Relaxed structures: Fd-3m LaPt2(110) on Fm-3m TiC(100)

2 cells of LaPt2(110) on 9 of TiC(100), with [1-12] along [011]; the film is strained by +1.9% and −4.0% in the plane and +1.7% along its normal. The learned potential PET-MAD placed the film on the substrate, for up to three pairs of terminations. DFT then relaxed up to 6 Å on each side of the interface, with the rest of the substrate held and the rest of the film rigid, and the same atoms of each slab alone.

The interface (54 C, 20 La, 40 Pt and 54 Ti atoms), relaxed in r2SCAN+rVV10:
168
Lattice="-9.1767 0 0 -3.0589 -9.1767 0 0 0 40.32" pbc="T T F"
C -9.178 -6.118 7.415
C -6.119 -6.118 7.415
C -3.06 -6.118 7.415
C -9.178 -3.059 7.415
C -6.119 -3.059 7.415
C -3.06 -3.059 7.415
C -6.119 0 7.415
C -3.06 0 7.415
C -0.001 0 7.415
Ti -10.708 -7.647 7.515
Ti -7.649 -7.647 7.515
Ti -4.59 -7.647 7.515
Ti -7.649 -4.588 7.515
Ti -4.59 -4.588 7.515
Ti -1.531 -4.588 7.515
Ti -7.649 -1.529 7.515
Ti -4.59 -1.529 7.515
Ti -1.531 -1.529 7.515
Ti -9.178 -9.175 9.604
Ti -6.119 -9.175 9.604
Ti -3.06 -9.175 9.604
C -10.708 -7.648 9.588
C -7.649 -7.648 9.588
C -4.59 -7.648 9.588
Ti -9.178 -6.116 9.604
Ti -6.119 -6.116 9.604
Ti -3.06 -6.116 9.604
C -7.649 -4.589 9.588
C -4.59 -4.589 9.588
C -1.531 -4.589 9.588
Ti -9.178 -3.057 9.604
Ti -6.119 -3.057 9.604
Ti -3.06 -3.057 9.604
C -7.649 -1.53 9.588
C -4.59 -1.53 9.588
C -1.531 -1.53 9.588
Ti -10.707 -7.645 11.749
Ti -7.648 -7.645 11.749
Ti -4.589 -7.645 11.749
C -9.177 -6.119 11.741
C -6.118 -6.119 11.741
C -3.059 -6.119 11.741
Ti -7.648 -4.586 11.749
Ti -4.589 -4.586 11.749
Ti -1.53 -4.586 11.749
C -9.177 -3.06 11.741
C -6.118 -3.06 11.741
C -3.059 -3.06 11.741
Ti -7.648 -1.527 11.749
Ti -4.589 -1.527 11.749
Ti -1.53 -1.527 11.749
C -6.118 -0.001 11.741
C -3.059 -0.001 11.741
C 0 -0.001 11.741
C -10.707 -7.647 13.913
C -7.649 -7.649 13.912
C -4.588 -7.645 13.912
Ti -9.178 -6.115 13.892
Ti -6.116 -6.112 13.895
Ti -3.062 -6.111 13.897
C -7.645 -4.584 13.921
C -4.587 -4.585 13.921
C -1.532 -4.587 13.919
Ti -9.177 -3.059 13.904
Ti -6.115 -3.056 13.906
Ti -3.063 -3.062 13.906
C -7.645 -1.53 13.919
C -4.591 -1.532 13.921
C -1.533 -1.533 13.921
Ti -9.176 -0.002 13.892
Ti -6.116 -0.007 13.897
Ti -3.062 -0.006 13.895
Ti -7.644 -7.651 16.016
Ti -10.706 -7.648 16.016
Ti -4.593 -7.644 16.016
Ti -7.649 -4.583 16.035
Ti -1.528 -1.536 16.034
C -9.175 -9.175 16.094
C -6.115 -9.171 16.067
C -9.174 -6.115 16.054
C -6.122 -6.125 16.067
C -3.062 -6.121 16.095
Ti -10.7 -4.589 16.054
Ti -4.594 -4.598 16.066
C -9.177 -3.059 16.095
C -6.12 -3.059 16.106
C -3.058 -3.06 16.106
Ti -7.655 -1.53 16.054
Ti -4.584 -1.521 16.067
C -0.004 -0.004 16.054
Ti -6.094 -9.164 18.129
Ti -3.072 -9.162 18.091
Ti -9.163 -6.135 18.092
Ti -6.144 -6.133 18.13
Ti -9.193 -9.149 18.152
C -10.706 -7.648 18.235
Ti -3.043 -6.147 18.152
Ti -9.177 -3.06 18.179
Ti -6.123 -3.066 18.158
Ti -3.054 -3.055 18.158
C -4.573 -7.681 18.313
C -7.663 -7.616 18.315
C -10.7 -4.599 18.271
C -7.641 -4.58 18.318
C -4.588 -4.591 18.26
C -7.654 -1.52 18.27
C -4.59 -1.529 18.26
C -1.537 -1.54 18.319
Pt -5.047 -5.013 20.226
Pt -4.121 -1.12 20.227
Pt -10.223 -5.034 20.26
Pt -8.126 -1.091 20.259
La -4.404 -7.985 20.948
La -7.835 -7.326 20.954
La -7.579 -3.844 21.238
La -1.59 -2.289 21.241
Pt -10.706 -7.667 21.726
Pt -3.055 -5.385 21.909
Pt -6.113 -0.767 21.91
Pt -4.581 -3.072 22.026
Pt -5.506 -5.529 22.862
Pt -9.813 -5.314 22.916
Pt -8.531 -0.842 22.919
Pt -3.662 -0.617 22.863
La -9.09 -8.181 24.294
La -3.138 -7.153 24.293
Pt -6.112 -7.664 24.398
Pt -7.64 -5.371 24.388
La -2.968 -3.621 24.394
Pt -9.172 -3.078 24.353
La -6.199 -2.536 24.395
Pt -1.529 -0.787 24.39
Pt -9.936 -5.369 25.741
Pt -5.351 -5.374 25.745
Pt -8.41 -0.786 25.745
Pt -3.818 -0.781 25.741
La -4.567 -8.256 27.145
Pt -10.704 -7.665 27.144
La -7.663 -7.075 27.144
Pt -3.055 -5.372 27.141
La -7.625 -3.668 27.145
Pt -4.586 -3.076 27.144
La -1.545 -2.487 27.144
Pt -6.114 -0.783 27.141
Pt -9.915 -5.355 28.535
Pt -5.369 -5.392 28.534
Pt -8.428 -0.804 28.534
Pt -3.797 -0.766 28.535
La -9.09 -8.251 29.859
La -3.135 -7.094 29.86
La -2.973 -3.663 29.859
La -6.194 -2.505 29.86
Pt -6.105 -7.67 30.018
Pt -7.643 -5.382 29.973
Pt -9.164 -3.081 30.018
Pt -1.525 -0.793 29.973
Pt -5.616 -5.566 31.718
Pt -9.686 -5.191 31.694
Pt -8.675 -0.978 31.718
Pt -3.568 -0.603 31.694
Pt -10.711 -7.668 32.299
Pt -4.593 -3.08 32.299
Pt -3.06 -5.372 32.367
Pt -6.119 -0.784 32.367
La -4.413 -8.139 32.893
La -7.835 -7.191 32.892
La -7.472 -3.55 32.893
La -1.717 -2.602 32.892

The strained slab of Fd-3m LaPt2(110) alone (20 La and 40 Pt atoms), relaxed in r2SCAN+rVV10:
60
Lattice="-9.1767 0 0 -3.0589 -9.1767 0 0 0 26.88" pbc="T T F"
La -8.048 -7.575 6.884
La -1.931 -2.988 6.888
Pt -9.904 -5.525 7.359
Pt -3.787 -0.935 7.359
Pt -5.743 -5.924 7.53
Pt -8.802 -1.336 7.53
La -4.651 -8.504 8.412
La -7.709 -3.917 8.412
Pt -3.128 -5.518 8.63
Pt -6.187 -0.93 8.63
Pt -10.741 -7.783 8.693
Pt -4.623 -3.194 8.693
Pt -9.984 -5.405 10.039
Pt -3.865 -0.818 10.039
Pt -5.315 -5.411 10.107
Pt -8.374 -0.823 10.107
La -8.999 -8.144 11.068
La -2.884 -3.558 11.071
La -3.054 -7.107 11.369
Pt -7.634 -5.376 11.415
La -6.114 -2.517 11.369
Pt -1.516 -0.788 11.415
Pt -6.064 -7.68 11.452
Pt -9.124 -3.091 11.453
Pt -9.934 -5.38 12.78
Pt -5.349 -5.385 12.784
Pt -8.408 -0.797 12.784
Pt -3.816 -0.792 12.78
La -4.564 -8.267 14.184
Pt -10.702 -7.676 14.183
La -7.66 -7.086 14.183
Pt -3.052 -5.382 14.18
La -7.623 -3.679 14.184
Pt -4.584 -3.087 14.183
La -1.543 -2.498 14.183
Pt -6.111 -0.794 14.18
Pt -9.912 -5.366 15.574
Pt -5.367 -5.403 15.573
Pt -8.426 -0.815 15.573
Pt -3.794 -0.777 15.574
La -9.088 -8.262 16.898
La -3.133 -7.105 16.899
La -2.97 -3.674 16.898
La -6.192 -2.516 16.899
Pt -7.641 -5.393 17.012
Pt -1.523 -0.804 17.012
Pt -6.103 -7.681 17.057
Pt -9.162 -3.092 17.057
Pt -9.684 -5.202 18.733
Pt -3.566 -0.614 18.733
Pt -5.614 -5.577 18.757
Pt -8.672 -0.989 18.757
Pt -10.708 -7.679 19.338
Pt -4.59 -3.091 19.338
Pt -3.058 -5.383 19.406
Pt -6.116 -0.795 19.406
La -4.411 -8.15 19.932
La -7.833 -7.202 19.931
La -7.47 -3.561 19.932
La -1.715 -2.613 19.931

The interface (54 C, 20 La, 40 Pt and 54 Ti atoms), relaxed in r2SCAN+rVV10:
168
Lattice="-9.1767 0 0 -3.0589 -9.1767 0 0 0 40.32" pbc="T T F"
C -9.178 -6.118 7.087
C -6.119 -6.118 7.087
C -3.06 -6.118 7.087
C -9.178 -3.059 7.087
C -6.119 -3.059 7.087
C -3.06 -3.059 7.087
C -6.119 0 7.087
C -3.06 0 7.087
C -0.001 0 7.087
Ti -10.708 -7.647 7.188
Ti -7.649 -7.647 7.188
Ti -4.59 -7.647 7.188
Ti -7.649 -4.588 7.188
Ti -4.59 -4.588 7.188
Ti -1.531 -4.588 7.188
Ti -7.649 -1.529 7.188
Ti -4.59 -1.529 7.188
Ti -1.531 -1.529 7.188
Ti -9.178 -9.175 9.277
Ti -6.119 -9.175 9.277
Ti -3.06 -9.175 9.277
C -10.708 -7.648 9.261
C -7.649 -7.648 9.261
C -4.59 -7.648 9.261
Ti -9.178 -6.116 9.277
Ti -6.119 -6.116 9.277
Ti -3.06 -6.116 9.277
C -7.649 -4.589 9.261
C -4.59 -4.589 9.261
C -1.531 -4.589 9.261
Ti -9.178 -3.057 9.277
Ti -6.119 -3.057 9.277
Ti -3.06 -3.057 9.277
C -7.649 -1.53 9.261
C -4.59 -1.53 9.261
C -1.531 -1.53 9.261
Ti -10.707 -7.645 11.421
Ti -7.648 -7.645 11.421
Ti -4.589 -7.645 11.421
C -9.177 -6.119 11.414
C -6.118 -6.119 11.414
C -3.059 -6.119 11.414
Ti -7.648 -4.586 11.421
Ti -4.589 -4.586 11.421
Ti -1.53 -4.586 11.421
C -9.177 -3.06 11.414
C -6.118 -3.06 11.414
C -3.059 -3.06 11.414
Ti -7.648 -1.527 11.421
Ti -4.589 -1.527 11.421
Ti -1.53 -1.527 11.421
C -6.118 -0.001 11.414
C -3.059 -0.001 11.414
C 0 -0.001 11.414
Ti -9.175 -9.173 13.566
Ti -6.117 -9.174 13.574
C -10.707 -7.646 13.591
C -7.648 -7.643 13.579
C -4.592 -7.645 13.591
Ti -9.174 -6.118 13.566
Ti -6.121 -6.114 13.575
Ti -3.062 -6.113 13.571
C -7.647 -4.587 13.593
C -4.591 -4.587 13.594
C -1.533 -4.585 13.594
Ti -9.182 -3.057 13.572
Ti -6.118 -3.057 13.572
Ti -3.059 -3.056 13.569
C -7.648 -1.53 13.592
C -4.59 -1.53 13.599
C -1.53 -1.529 13.578
Ti -0.005 -0.003 13.57
Ti -10.716 -7.649 15.691
Ti -7.641 -7.638 15.723
Ti -4.589 -7.633 15.708
C -9.189 -6.115 15.734
Ti -7.639 -4.577 15.715
Ti -4.602 -4.584 15.719
Ti -1.54 -4.591 15.705
Ti -7.648 -1.53 15.705
Ti -4.596 -1.534 15.705
Ti -1.533 -1.537 15.725
C -6.119 -0.005 15.749
C -6.122 -9.173 15.75
C -3.057 -9.172 15.751
C -6.11 -6.097 15.77
C -3.061 -6.119 15.769
C -9.171 -3.058 15.757
C -6.12 -3.054 15.788
C -3.072 -3.065 15.752
Ti -9.194 -6.115 17.749
Ti -3.072 -9.172 17.8
Ti -6.097 -9.149 17.791
C -7.648 -7.633 17.837
Ti -3.063 -6.155 17.836
Ti -9.146 -3.058 17.814
Ti -3.079 -3.06 17.798
C -1.536 -1.517 17.841
Ti -6.112 -0.004 17.78
C -4.597 -7.649 17.919
Ti -6.103 -6.091 17.869
Ti -6.152 -3.026 17.889
C -10.728 -7.667 18.019
C -10.704 -4.628 18.025
C -7.674 -4.57 17.965
C -4.584 -4.586 18.035
C -7.646 -1.504 17.975
C -4.6 -1.517 18.055
Pt -7.787 -7.308 19.841
Pt -1.666 -1.997 19.815
La -10.452 -8.49 20.611
La -9.943 -4.919 20.594
La -4.179 -4.315 20.598
La -4.169 -0.863 20.78
Pt -7.018 -4.679 21.001
Pt -5.44 -6.962 21.111
Pt -8.464 -2.33 21.077
Pt -3.964 -9.149 21.323
Pt -3.028 -6.738 22.197
Pt -6.141 -2.367 22.277
Pt -7.802 -6.993 22.436
Pt -1.667 -2.423 22.414
La -5.436 -5.242 23.667
La -8.557 -4.115 23.689
La -8.481 -0.63 23.738
La -5.565 -8.698 23.759
Pt -10.068 -6.943 23.775
Pt -2.401 -4.644 23.793
Pt -3.938 -2.374 23.786
Pt -5.513 -0.086 23.755
Pt -3.224 -6.98 25.093
Pt -6.263 -2.401 25.123
Pt -7.784 -6.97 25.189
Pt -1.651 -2.374 25.184
La -10.09 -8.67 26.536
Pt -5.482 -6.966 26.533
La -10.053 -5.263 26.537
Pt -7.014 -4.671 26.536
La -3.972 -4.082 26.536
Pt -8.541 -2.378 26.533
La -3.935 -0.674 26.537
Pt -0.896 -0.083 26.536
Pt -7.775 -6.964 27.937
Pt -3.19 -6.969 27.94
Pt -6.249 -2.38 27.94
Pt -1.658 -2.376 27.937
La -5.501 -8.692 29.302
La -5.327 -5.228 29.349
La -8.56 -4.104 29.302
La -8.386 -0.639 29.349
Pt -10.083 -7.02 29.359
Pt -2.368 -4.692 29.369
Pt -3.965 -2.432 29.359
Pt -5.427 -0.104 29.369
Pt -7.749 -6.959 30.633
Pt -1.631 -2.371 30.633
Pt -2.875 -6.723 31.162
Pt -5.934 -2.135 31.162
Pt -6.986 -4.595 31.805
Pt -0.868 -0.007 31.805
Pt -5.405 -6.908 31.924
Pt -8.464 -2.319 31.924
La -10.28 -8.803 32.539
La -9.85 -5.137 32.482
La -4.162 -4.214 32.539
La -3.732 -0.549 32.482
Pt -7.982 -7.199 33.239
Pt -1.864 -2.611 33.239

The strained slab of Fd-3m LaPt2(110) alone (20 La and 40 Pt atoms), relaxed in r2SCAN+rVV10:
60
Lattice="-9.1767 0 0 -3.0589 -9.1767 0 0 0 26.88" pbc="T T F"
Pt -8.059 -7.175 6.76
Pt -1.944 -2.59 6.758
La -10.277 -8.72 7.523
La -4.176 -4.139 7.485
La -9.893 -5.098 7.665
La -3.769 -0.517 7.669
Pt -5.45 -6.919 8.035
Pt -8.506 -2.33 8.038
Pt -6.983 -4.597 8.171
Pt -0.861 -0.004 8.175
Pt -2.964 -6.697 8.874
Pt -6.017 -2.122 8.876
Pt -7.725 -6.929 9.385
Pt -1.606 -2.339 9.385
Pt -10.085 -6.977 10.588
La -5.363 -5.194 10.64
Pt -2.371 -4.65 10.623
Pt -3.963 -2.385 10.591
La -8.428 -0.612 10.649
Pt -5.434 -0.064 10.62
La -5.485 -8.644 10.702
La -8.543 -4.06 10.701
Pt -3.209 -6.963 11.979
Pt -6.268 -2.376 11.978
Pt -7.832 -6.954 12.083
Pt -1.713 -2.365 12.085
La -10.106 -8.649 13.424
Pt -5.498 -6.945 13.421
La -10.069 -5.241 13.424
Pt -7.029 -4.649 13.423
La -3.988 -4.06 13.424
Pt -8.557 -2.356 13.421
La -3.951 -0.653 13.424
Pt -0.912 -0.061 13.423
Pt -7.791 -6.943 14.824
Pt -3.206 -6.947 14.828
Pt -6.265 -2.359 14.828
Pt -1.673 -2.354 14.824
La -5.517 -8.671 16.189
Pt -10.099 -6.999 16.247
La -5.343 -5.206 16.237
La -8.575 -4.083 16.189
Pt -3.981 -2.41 16.247
La -8.402 -0.618 16.237
Pt -2.384 -4.671 16.256
Pt -5.443 -0.082 16.256
Pt -7.765 -6.938 17.52
Pt -1.647 -2.349 17.52
Pt -2.891 -6.702 18.049
Pt -5.95 -2.114 18.049
Pt -3.943 -9.162 18.692
Pt -7.002 -4.574 18.692
Pt -5.421 -6.886 18.812
Pt -8.48 -2.298 18.812
La -10.296 -8.781 19.427
La -9.865 -5.116 19.369
La -4.178 -4.193 19.427
La -3.748 -0.527 19.369
Pt -7.997 -7.178 20.126
Pt -1.88 -2.589 20.126

The interface (54 C, 20 La, 40 Pt and 54 Ti atoms), relaxed in r2SCAN+rVV10:
168
Lattice="-9.1767 0 0 -3.0589 -9.1767 0 0 0 40.32" pbc="T T F"
C -9.178 -6.118 7.369
C -6.119 -6.118 7.369
C -3.06 -6.118 7.369
C -9.178 -3.059 7.369
C -6.119 -3.059 7.369
C -3.06 -3.059 7.369
C -6.119 0 7.369
C -3.06 0 7.369
C -0.001 0 7.369
Ti -10.708 -7.647 7.47
Ti -7.649 -7.647 7.47
Ti -4.59 -7.647 7.47
Ti -7.649 -4.588 7.47
Ti -4.59 -4.588 7.47
Ti -1.531 -4.588 7.47
Ti -7.649 -1.529 7.47
Ti -4.59 -1.529 7.47
Ti -1.531 -1.529 7.47
C -10.708 -7.648 9.543
C -7.649 -7.648 9.543
C -4.59 -7.648 9.543
C -7.649 -4.589 9.543
C -4.59 -4.589 9.543
C -1.531 -4.589 9.543
C -7.649 -1.53 9.543
C -4.59 -1.53 9.543
C -1.531 -1.53 9.543
Ti -9.178 -9.175 9.559
Ti -6.119 -9.175 9.559
Ti -3.06 -9.175 9.559
Ti -9.178 -6.116 9.559
Ti -6.119 -6.116 9.559
Ti -3.06 -6.116 9.559
Ti -9.178 -3.057 9.559
Ti -6.119 -3.057 9.559
Ti -3.06 -3.057 9.559
Ti -10.707 -7.645 11.704
Ti -7.648 -7.645 11.704
Ti -4.589 -7.645 11.704
C -9.177 -6.119 11.696
C -6.118 -6.119 11.696
C -3.059 -6.119 11.696
Ti -7.648 -4.586 11.704
Ti -4.589 -4.586 11.704
Ti -1.53 -4.586 11.704
C -9.177 -3.06 11.696
C -6.118 -3.06 11.696
C -3.059 -3.06 11.696
Ti -7.648 -1.527 11.704
Ti -4.589 -1.527 11.704
Ti -1.53 -1.527 11.704
C -6.118 -0.001 11.696
C -3.059 -0.001 11.696
C 0 -0.001 11.696
Ti -9.179 -9.167 13.846
Ti -6.122 -9.17 13.844
Ti -3.057 -9.167 13.844
Ti -9.174 -3.063 13.842
Ti -6.117 -3.066 13.845
Ti -3.062 -3.066 13.841
C -10.71 -7.643 13.879
C -7.645 -7.644 13.877
C -4.586 -7.643 13.88
Ti -9.181 -6.114 13.857
Ti -6.115 -6.121 13.857
Ti -3.06 -6.118 13.859
C -7.65 -4.59 13.876
C -4.586 -4.59 13.879
C -1.533 -4.591 13.879
C -7.647 -1.529 13.867
C -4.59 -1.527 13.866
C -1.53 -1.528 13.875
Ti -1.53 -1.527 15.946
C -9.178 -9.168 16.012
Ti -10.708 -7.636 16.016
Ti -7.654 -7.631 15.992
Ti -4.581 -7.644 16.008
Ti -7.64 -4.602 15.989
Ti -4.589 -4.598 16.01
Ti -1.538 -4.591 16.002
C -9.18 -3.053 16.029
C -6.117 -3.064 16.012
C -3.065 -3.051 16.027
Ti -7.631 -1.53 15.964
Ti -4.605 -1.525 15.964
C -9.171 -0.007 16.034
C -3.055 -0.005 16.034
C -9.182 -6.114 16.068
C -6.113 -6.118 16.07
C -3.06 -6.116 16.08
Ti -9.159 -3.051 18.035
Ti -3.088 -3.024 18.043
Ti -3.079 -0.013 18.047
Ti -9.181 -9.169 18.066
Ti -9.199 -6.09 18.143
Ti -6.098 -6.138 18.146
Ti -6.112 -3.058 18.066
Ti -9.145 -0.043 18.058
Ti -3.059 -6.114 18.193
C -7.616 -1.562 18.241
C -4.619 -1.496 18.233
C -10.711 -7.663 18.263
C -4.59 -7.68 18.283
C -7.639 -7.649 18.271
C -7.656 -4.584 18.271
C -4.584 -4.564 18.277
C -1.528 -4.547 18.277
C -1.53 -1.529 18.411
Pt -6.125 -1.5 20.282
Pt -10.675 -8.198 20.376
Pt -4.61 -3.918 20.39
La -4.343 -8.751 20.726
La -1.769 -3.237 20.719
La -7.738 -7.883 20.797
La -7.574 -4.278 20.789
Pt -3.039 -6.03 20.948
Pt -9.834 -6.075 22.039
Pt -5.45 -6.054 22.026
Pt -4.015 -1.524 22.029
Pt -8.213 -1.399 22.027
Pt -1.523 -1.455 23.288
Pt -6.107 -8.372 23.447
Pt -9.187 -3.732 23.432
La -9.191 -8.96 23.484
La -3.035 -7.747 23.518
Pt -7.639 -6.05 23.539
La -3.062 -4.351 23.511
La -6.102 -3.161 23.47
Pt -5.334 -6.073 24.854
Pt -9.941 -6.028 24.861
Pt -8.47 -1.462 24.857
Pt -3.754 -1.476 24.857
La -4.564 -8.938 26.23
Pt -10.701 -8.347 26.229
La -7.66 -7.758 26.229
Pt -3.052 -6.054 26.226
La -7.623 -4.35 26.23
Pt -4.583 -3.759 26.229
La -1.542 -3.169 26.229
Pt -6.111 -1.465 26.226
Pt -9.937 -6.056 27.633
Pt -5.345 -6.051 27.63
Pt -8.404 -1.463 27.63
Pt -3.819 -1.468 27.633
Pt -6.109 -8.348 28.998
Pt -7.64 -6.055 28.991
Pt -9.168 -3.76 28.998
Pt -1.522 -1.466 28.991
La -9.084 -8.883 29.099
La -3.14 -7.808 29.094
La -2.966 -4.294 29.099
La -6.199 -3.22 29.094
Pt -9.911 -6.037 30.347
Pt -3.793 -1.449 30.347
Pt -5.371 -6.076 30.351
Pt -8.43 -1.488 30.351
Pt -10.707 -8.345 31.653
Pt -3.056 -6.049 31.716
Pt -4.589 -3.757 31.653
Pt -6.115 -1.461 31.716
La -4.38 -8.776 32.526
La -7.867 -7.906 32.547
La -7.439 -4.187 32.526
La -1.75 -3.318 32.547
Pt -5.516 -6.191 32.975
Pt -9.782 -5.899 32.972
Pt -8.575 -1.602 32.975
Pt -3.664 -1.311 32.972

The strained slab of Fd-3m LaPt2(110) alone (20 La and 40 Pt atoms), relaxed in r2SCAN+rVV10:
60
Lattice="-9.1767 0 0 -3.0589 -9.1767 0 0 0 25.6" pbc="T T F"
La -4.413 -8.817 6.629
La -7.836 -7.85 6.627
La -7.466 -4.226 6.627
La -1.715 -3.267 6.626
Pt -10.715 -8.337 7.138
Pt -3.058 -6.035 7.067
Pt -4.593 -3.745 7.137
Pt -6.115 -1.445 7.067
Pt -5.578 -6.2 7.822
Pt -9.718 -5.89 7.835
Pt -8.635 -1.617 7.82
Pt -3.596 -1.298 7.83
Pt -6.11 -8.335 9.438
Pt -9.17 -3.747 9.44
Pt -7.641 -6.042 9.497
Pt -1.523 -1.454 9.494
La -9.113 -8.928 9.594
La -3.111 -7.744 9.594
La -2.997 -4.339 9.594
La -6.17 -3.154 9.593
Pt -9.933 -6.036 10.892
Pt -5.349 -6.043 10.89
Pt -8.409 -1.454 10.891
Pt -3.814 -1.448 10.892
La -4.564 -8.924 12.3
Pt -10.702 -8.332 12.299
La -7.66 -7.743 12.299
Pt -3.052 -6.039 12.297
La -7.623 -4.336 12.3
Pt -4.584 -3.744 12.299
La -1.543 -3.155 12.299
Pt -6.111 -1.451 12.297
Pt -9.937 -6.042 13.704
Pt -5.345 -6.037 13.7
Pt -3.819 -1.454 13.704
Pt -8.404 -1.449 13.7
Pt -6.109 -8.334 15.068
Pt -7.64 -6.04 15.061
Pt -9.168 -3.746 15.068
Pt -1.522 -1.452 15.061
La -9.084 -8.868 15.17
La -3.14 -7.794 15.165
La -2.967 -4.28 15.17
La -6.199 -3.205 15.165
Pt -5.371 -6.062 16.422
Pt -9.911 -6.023 16.418
Pt -8.43 -1.473 16.422
Pt -3.794 -1.434 16.418
Pt -10.707 -8.331 17.723
Pt -4.589 -3.742 17.723
Pt -3.056 -6.035 17.787
Pt -6.115 -1.446 17.787
La -4.381 -8.761 18.597
La -7.868 -7.892 18.617
La -7.439 -4.173 18.597
La -1.75 -3.304 18.617
Pt -5.517 -6.176 19.045
Pt -9.782 -5.885 19.042
Pt -8.575 -1.588 19.045
Pt -3.665 -1.297 19.042
